Relaxed structures: P63/mmc MoS2(0001) on R-3m Bi2GeTe4(0001)

7 cells of MoS2(0001) on 4 of Bi2GeTe4(0001), with [1-540] along [1-210]; the film is strained by +3.2% and +3.2% in the plane and −1.2% along its normal. The learned potential PET-MAD placed the film on the substrate, for up to three pairs of terminations. DFT then relaxed up to 6 Å on each side of the interface, with the rest of the substrate held and the rest of the film rigid, and the same atoms of each slab alone.

The interface (16 Bi, 8 Ge, 28 Mo, 56 S and 32 Te atoms), relaxed in r2SCAN+rVV10:
140
Lattice="8.6652 0 0 -4.3326 7.5043 0 0 0 64" pbc="T T F"
Te 2.169 1.252 7.098
Te 6.502 1.252 7.098
Te 0.003 5.005 7.098
Te 4.336 5.005 7.098
Bi 0.006 0.002 8.841
Bi 4.338 0.002 8.841
Bi -2.161 3.754 8.841
Bi 2.172 3.754 8.841
Te 0.002 2.503 10.949
Te 4.335 2.503 10.949
Te -2.164 6.255 10.949
Te 2.168 6.255 10.949
Ge 2.166 1.251 12.586
Ge 6.499 1.251 12.586
Ge 0 5.003 12.586
Ge 4.333 5.003 12.586
Te 0 0 14.233
Te 4.333 0 14.233
Te -2.166 3.752 14.233
Te 2.166 3.752 14.233
Bi 0 2.501 16.326
Bi 4.333 2.501 16.326
Bi -2.166 6.254 16.326
Bi 2.166 6.254 16.326
Te 2.166 1.251 18.072
Te 6.499 1.251 18.072
Te 0 5.003 18.072
Te 4.333 5.003 18.072
Te 0 0 21.193
Te 4.333 0 21.193
Te -2.166 3.752 21.193
Te 2.166 3.752 21.193
Bi 0 2.501 22.939
Bi 4.333 2.501 22.939
Bi -2.166 6.254 22.939
Bi 2.166 6.254 22.939
Te 2.166 1.251 25.031
Te 6.499 1.251 25.031
Te 0 5.003 25.031
Te 4.333 5.003 25.031
Ge 0 0 26.678
Ge 4.333 0 26.678
Ge -2.166 3.752 26.678
Ge 2.166 3.752 26.678
Te 0.012 2.491 28.331
Te 4.352 2.496 28.331
Te -2.155 6.246 28.321
Te 2.177 6.249 28.332
Bi 2.164 1.244 30.401
Bi 6.499 1.252 30.431
Bi -0.007 5.01 30.405
Bi 4.338 5.007 30.409
Te 2.175 3.741 32.119
Te -2.155 3.748 32.164
Te -4.307 7.5 32.163
Te 0.011 7.495 32.162
S 1.644 0.589 35.556
S 4.732 1.666 35.558
S -0.829 2.726 35.558
S 2.259 3.802 35.59
S 5.345 4.878 35.559
S -0.218 5.937 35.559
S 2.867 7.012 35.56
Mo 3.497 0.228 37.081
Mo 6.589 1.3 37.081
Mo 1.021 2.371 37.094
Mo 4.114 3.446 37.095
Mo -1.459 4.514 37.082
Mo 1.635 5.587 37.096
Mo 4.731 6.663 37.082
S 1.642 0.581 38.609
S 4.736 1.654 38.609
S -0.84 2.728 38.609
S 2.258 3.801 38.623
S 5.354 4.879 38.61
S -0.225 5.945 38.61
S 2.877 7.021 38.611
S 3.498 0.229 41.706
S 6.593 1.301 41.706
S 1.022 2.373 41.706
S 4.117 3.445 41.706
S -1.454 4.517 41.706
S 1.641 5.589 41.706
S 4.736 6.661 41.706
Mo 1.641 0.587 43.234
Mo 4.736 1.659 43.234
Mo -0.835 2.731 43.234
Mo 2.26 3.803 43.234
Mo 5.354 4.875 43.234
Mo -0.216 5.947 43.234
Mo 2.879 7.019 43.234
S 3.498 0.229 44.764
S 6.592 1.301 44.764
S 1.022 2.373 44.764
S 4.117 3.445 44.764
S -1.454 4.517 44.764
S 1.641 5.589 44.764
S 4.736 6.661 44.764
S 1.64 0.586 47.83
S 4.734 1.658 47.83
S -0.836 2.73 47.83
S 2.259 3.802 47.83
S 5.353 4.875 47.83
S -0.217 5.946 47.83
S 2.878 7.019 47.83
Mo 3.497 0.229 49.358
Mo 6.592 1.301 49.358
Mo 1.022 2.373 49.358
Mo 4.116 3.445 49.358
Mo -1.454 4.517 49.358
Mo 1.641 5.589 49.358
Mo 4.735 6.661 49.358
S 1.64 0.585 50.888
S 4.735 1.657 50.888
S -0.836 2.729 50.888
S 2.259 3.801 50.888
S 5.354 4.873 50.888
S -0.217 5.945 50.888
S 2.878 7.017 50.888
S 3.5 0.232 53.923
S 6.594 1.304 53.923
S 1.024 2.376 53.923
S 4.119 3.448 53.923
S -1.452 4.52 53.923
S 1.643 5.592 53.923
S 4.738 6.664 53.923
Mo 1.643 0.588 55.453
Mo 4.737 1.66 55.453
Mo -0.833 2.732 55.453
Mo 2.262 3.804 55.453
Mo 5.356 4.876 55.453
Mo -0.214 5.948 55.453
Mo 2.88 7.02 55.453
S 3.5 0.23 56.981
S 6.595 1.302 56.981
S 1.024 2.374 56.981
S 4.119 3.446 56.981
S -1.451 4.519 56.981
S 1.643 5.591 56.981
S 4.738 6.663 56.981

The strained slab of P63/mmc MoS2(0001) alone (28 Mo and 56 S atoms), relaxed in r2SCAN+rVV10:
84
Lattice="8.6652 0 0 -4.3326 7.5043 0 0 0 34.56" pbc="T T F"
S 1.642 0.587 6.583
S 4.737 1.659 6.583
S -0.833 2.731 6.583
S 2.261 3.803 6.583
S 5.356 4.875 6.583
S -0.214 5.947 6.583
S 2.88 7.019 6.583
Mo 3.499 0.23 8.106
Mo 6.593 1.302 8.106
Mo 1.023 2.374 8.106
Mo 4.117 3.446 8.106
Mo -1.453 4.518 8.106
Mo 1.642 5.59 8.106
Mo 4.737 6.662 8.106
S 1.642 0.587 9.63
S 4.737 1.659 9.63
S -0.833 2.731 9.63
S 2.261 3.803 9.63
S 5.356 4.875 9.63
S -0.214 5.947 9.63
S 2.88 7.019 9.63
S 3.501 0.226 12.689
S 6.595 1.298 12.689
S 1.025 2.37 12.689
S 4.12 3.442 12.689
S -1.451 4.514 12.689
S 1.644 5.586 12.689
S 4.739 6.658 12.689
Mo 1.644 0.584 14.217
Mo 4.738 1.656 14.217
Mo -0.832 2.728 14.217
Mo 2.262 3.8 14.217
Mo 5.357 4.872 14.217
Mo -0.213 5.944 14.217
Mo 2.881 7.016 14.217
S 3.5 0.226 15.746
S 6.595 1.298 15.746
S 1.025 2.37 15.746
S 4.119 3.442 15.746
S -1.451 4.514 15.746
S 1.643 5.586 15.746
S 4.738 6.658 15.746
S 1.642 0.583 18.812
S 4.737 1.655 18.812
S -0.833 2.727 18.812
S 2.261 3.799 18.812
S 5.356 4.871 18.812
S -0.215 5.943 18.812
S 2.88 7.015 18.812
Mo 3.5 0.226 20.34
Mo 6.595 1.298 20.34
Mo 1.024 2.37 20.34
Mo 4.119 3.442 20.34
Mo -1.452 4.514 20.34
Mo 1.643 5.586 20.34
Mo 4.738 6.658 20.34
S 1.643 0.582 21.87
S 4.738 1.654 21.87
S -0.833 2.726 21.87
S 2.262 3.798 21.87
S 5.357 4.87 21.87
S -0.214 5.942 21.87
S 2.881 7.014 21.87
S 3.502 0.229 24.906
S 6.597 1.301 24.906
S 1.027 2.373 24.906
S 4.121 3.445 24.906
S -1.449 4.517 24.906
S 1.646 5.589 24.906
S 4.74 6.661 24.906
Mo 1.645 0.585 26.436
Mo 4.74 1.657 26.436
Mo -0.83 2.729 26.436
Mo 2.264 3.801 26.436
Mo 5.359 4.873 26.436
Mo -0.212 5.945 26.436
Mo 2.883 7.017 26.436
S 3.503 0.227 27.964
S 6.598 1.299 27.964
S 1.027 2.371 27.964
S 4.122 3.443 27.964
S -1.449 4.516 27.964
S 1.646 5.587 27.964
S 4.741 6.659 27.964
